Relaxed structures: Fm-3m NaCl(100) on P42/m PdS(001)

5 cells of NaCl(100) on 2 of PdS(001), with [031] along [110]; the film is strained by +3.9% and +3.9% in the plane and −1.4% along its normal. The learned potential PET-MAD placed the film on the substrate, for up to three pairs of terminations. DFT then relaxed up to 6 Å on each side of the interface, with the rest of the substrate held and the rest of the film rigid, and the same atoms of each slab alone.

The interface (35 Cl, 35 Na, 56 Pd and 56 S atoms), relaxed in r2SCAN+rVV10:
182
Lattice="6.4478 6.4478 0 -6.4478 6.4478 0 0 0 53.76" pbc="T T F"
Pd -2.421 5.807 6.595
Pd -3.042 3.174 7.01
Pd 3.247 3.256 6.954
S -0.838 4.191 7.017
S 2.305 5.372 7.184
S -4.455 5.189 7.312
Pd 0.211 6.353 7.346
S 4.331 7.507 7.284
Pd -0.005 0.051 7.413
S -1.878 7.766 7.465
S 1.319 1.99 7.571
S 1.331 8.425 7.576
S -1.2 10.928 7.569
Pd 0.001 3.245 9.01
Pd 0.03 9.654 9.093
Pd -3.1 4.891 9.19
Pd 3.51 4.945 9.154
Pd 3.013 7.947 9.186
Pd -3.446 8.016 9.21
S 1.186 2.03 10.635
S -1.254 4.435 10.583
S 1.229 8.422 10.661
S -1.199 10.885 10.653
Pd -0.014 6.425 10.793
Pd -6.44 6.451 10.817
S 1.987 5.209 10.931
S -4.461 5.212 10.978
S -1.981 7.683 10.97
S 4.48 7.674 10.967
Pd -1.661 3.022 12.457
Pd 1.661 3.426 12.457
Pd -3.224 6.448 12.457
Pd 3.224 6.448 12.457
Pd -1.661 9.47 12.457
Pd 1.661 9.874 12.457
S -4.464 5.201 13.972
S 1.984 5.201 13.972
S -1.984 7.695 13.972
S 4.464 7.695 13.972
Pd 0 0 14.111
Pd 0 6.448 14.111
S 1.247 1.984 14.25
S -1.247 4.464 14.25
S 1.247 8.431 14.25
S -1.247 10.912 14.25
Pd 0 3.224 15.765
Pd -3.022 4.787 15.765
Pd 3.426 4.787 15.765
Pd -3.426 8.108 15.765
Pd 3.022 8.108 15.765
Pd 0 9.672 15.765
S 1.247 1.984 17.28
S -1.247 4.464 17.28
S 1.247 8.431 17.28
S -1.247 10.912 17.28
Pd 0 0 17.419
Pd 0 6.448 17.419
S -4.464 5.201 17.557
S 1.984 5.201 17.557
S -1.984 7.695 17.557
S 4.464 7.695 17.557
Pd -1.661 3.022 19.072
Pd 1.661 3.426 19.072
Pd -3.224 6.448 19.072
Pd 3.224 6.448 19.072
Pd -1.661 9.47 19.072
Pd 1.661 9.874 19.072
S -4.464 5.201 20.587
S 1.984 5.201 20.587
S -1.984 7.695 20.587
S 4.464 7.695 20.587
Pd 0 0 20.726
Pd 0 6.448 20.726
S 1.247 1.984 20.865
S -1.247 4.464 20.865
S 1.247 8.431 20.865
S -1.247 10.912 20.865
Pd 0 3.224 22.38
Pd -3.022 4.787 22.38
Pd 3.426 4.787 22.38
Pd -3.426 8.108 22.38
Pd 3.022 8.108 22.38
Pd 0 9.672 22.38
S 1.264 1.995 23.89
S -1.233 4.471 23.888
S 1.229 8.428 23.896
S -1.242 10.921 23.896
Pd -6.436 6.45 24.018
Pd -0.005 6.452 24.038
S -4.461 5.194 24.184
S 1.988 5.22 24.178
S -1.99 7.699 24.193
S 4.465 7.671 24.157
Pd -1.487 2.96 25.634
Pd 1.662 3.464 25.684
Pd -3.203 6.418 25.716
Pd 3.212 6.459 25.696
Pd -1.618 9.489 25.709
Pd 1.485 9.899 25.677
S -4.477 5.141 27.245
S -1.974 7.719 27.19
S 4.45 7.726 27.202
S 2.027 5.215 27.263
Pd -0.022 12.811 27.335
S 1.24 1.906 27.377
Pd 0.073 6.463 27.363
S -1.093 4.331 27.522
S -1.414 10.975 27.494
S 1.108 8.577 27.624
Pd 3.223 9.609 27.9
Pd -3.466 8.227 28.841
Pd 0.266 3.173 28.971
Na -0.377 11.104 30.125
Na 1.091 7.511 30.358
Na -2.818 5.913 30.623
Cl -1.719 8.561 30.598
Cl 1.185 1.507 30.652
Cl 3.678 6.285 30.739
Na -1.881 2.31 30.756
Na 2.501 3.989 30.843
Cl -0.276 4.81 30.765
Cl 2.171 10.105 30.822
Na 1.006 1.051 33.446
Cl -2.882 6.2 33.409
Cl 0.973 7.47 33.366
Na -1.564 8.766 33.421
Cl -0.308 11.376 33.368
Cl -1.56 2.359 33.461
Cl 2.329 3.653 33.494
Na -0.276 4.916 33.495
Na 3.617 6.242 33.457
Na 2.212 10.076 33.486
Cl 1 1.053 36.193
Na -1.579 2.342 36.193
Na 2.289 3.632 36.193
Cl -0.29 4.921 36.193
Na -2.869 6.211 36.193
Cl 3.579 6.211 36.193
Na 1 7.501 36.193
Cl -1.579 8.79 36.193
Cl 2.289 10.08 36.193
Na -0.29 11.369 36.193
Na 1 1.053 38.929
Cl -1.579 2.342 38.929
Cl 2.289 3.632 38.929
Na -0.29 4.921 38.929
Cl -2.869 6.211 38.929
Na 3.579 6.211 38.929
Cl 1 7.501 38.929
Na -1.579 8.79 38.929
Na 2.289 10.08 38.929
Cl -0.29 11.369 38.929
Cl 1 1.053 41.666
Na -1.579 2.342 41.666
Na 2.289 3.632 41.666
Cl -0.29 4.921 41.666
Na -2.869 6.211 41.666
Cl 3.579 6.211 41.666
Na 1 7.501 41.666
Cl -1.579 8.79 41.666
Cl 2.289 10.08 41.666
Na -0.29 11.369 41.666
Na 1.008 1.065 44.427
Cl -1.58 2.341 44.395
Cl 2.289 3.63 44.395
Na -0.282 4.933 44.427
Cl -2.869 6.209 44.395
Na 3.587 6.223 44.427
Cl 1 7.499 44.395
Na -1.572 8.802 44.427
Na 2.297 10.092 44.427
Cl -0.29 11.368 44.395
Na -1.577 2.344 47.096
Na 2.291 3.634 47.096
Na -2.867 6.213 47.096
Na 1.002 7.503 47.096
Na -0.288 11.371 47.096
Cl 0.999 1.054 47.196
Cl -0.29 4.922 47.196
Cl 3.578 6.212 47.196
Cl -1.58 8.791 47.196
Cl 2.289 10.081 47.196

The strained slab of Fm-3m NaCl(100) alone (35 Cl and 35 Na atoms), relaxed in r2SCAN+rVV10:
70
Lattice="6.4478 6.4478 0 -6.4478 6.4478 0 0 0 30.24" pbc="T T F"
Cl 1.024 1.044 6.854
Cl -0.272 4.914 6.854
Cl 3.601 6.205 6.852
Cl -1.557 8.784 6.853
Cl 2.312 10.071 6.852
Na -1.554 2.333 6.954
Na 2.314 3.623 6.955
Na -2.846 6.199 6.954
Na 1.025 7.493 6.954
Na -0.266 11.36 6.955
Na 1.021 1.047 9.621
Na -0.266 4.916 9.619
Na 3.599 6.203 9.613
Na -1.552 8.782 9.617
Na 2.32 10.078 9.615
Cl -1.558 2.336 9.651
Cl 2.308 3.626 9.652
Cl -2.851 6.201 9.652
Cl 1.019 7.496 9.652
Cl -0.271 11.362 9.652
Cl 1.017 1.049 12.385
Na -1.563 2.339 12.385
Na 2.306 3.628 12.385
Cl -0.273 4.918 12.385
Na -2.852 6.207 12.385
Cl 3.596 6.207 12.385
Na 1.016 7.497 12.385
Cl -1.563 8.787 12.385
Cl 2.306 10.076 12.385
Na -0.273 11.366 12.385
Na 1.017 1.049 15.122
Cl -1.563 2.339 15.122
Cl 2.306 3.628 15.122
Na -0.273 4.918 15.122
Cl -2.852 6.207 15.122
Na 3.596 6.207 15.122
Cl 1.016 7.497 15.122
Na -1.563 8.787 15.122
Na 2.306 10.076 15.122
Cl -0.273 11.366 15.122
Cl 1.017 1.049 17.859
Na -1.563 2.339 17.859
Na 2.306 3.628 17.859
Cl -0.273 4.918 17.859
Na -2.852 6.207 17.859
Cl 3.596 6.207 17.859
Na 1.016 7.497 17.859
Cl -1.563 8.787 17.859
Cl 2.306 10.076 17.859
Na -0.273 11.366 17.859
Na 1.024 1.061 20.619
Cl -1.563 2.337 20.588
Cl 2.306 3.627 20.588
Na -0.266 4.93 20.619
Cl -2.853 6.206 20.588
Na 3.603 6.219 20.619
Cl 1.016 7.495 20.588
Na -1.555 8.799 20.619
Na 2.314 10.088 20.619
Cl -0.273 11.364 20.588
Na -1.561 2.341 23.288
Na 2.308 3.63 23.288
Na -2.85 6.21 23.288
Na 1.018 7.499 23.288
Na -0.271 11.368 23.288
Cl 1.016 1.05 23.388
Cl -0.274 4.919 23.388
Cl 3.595 6.208 23.388
Cl -1.563 8.787 23.388
Cl 2.305 10.077 23.388
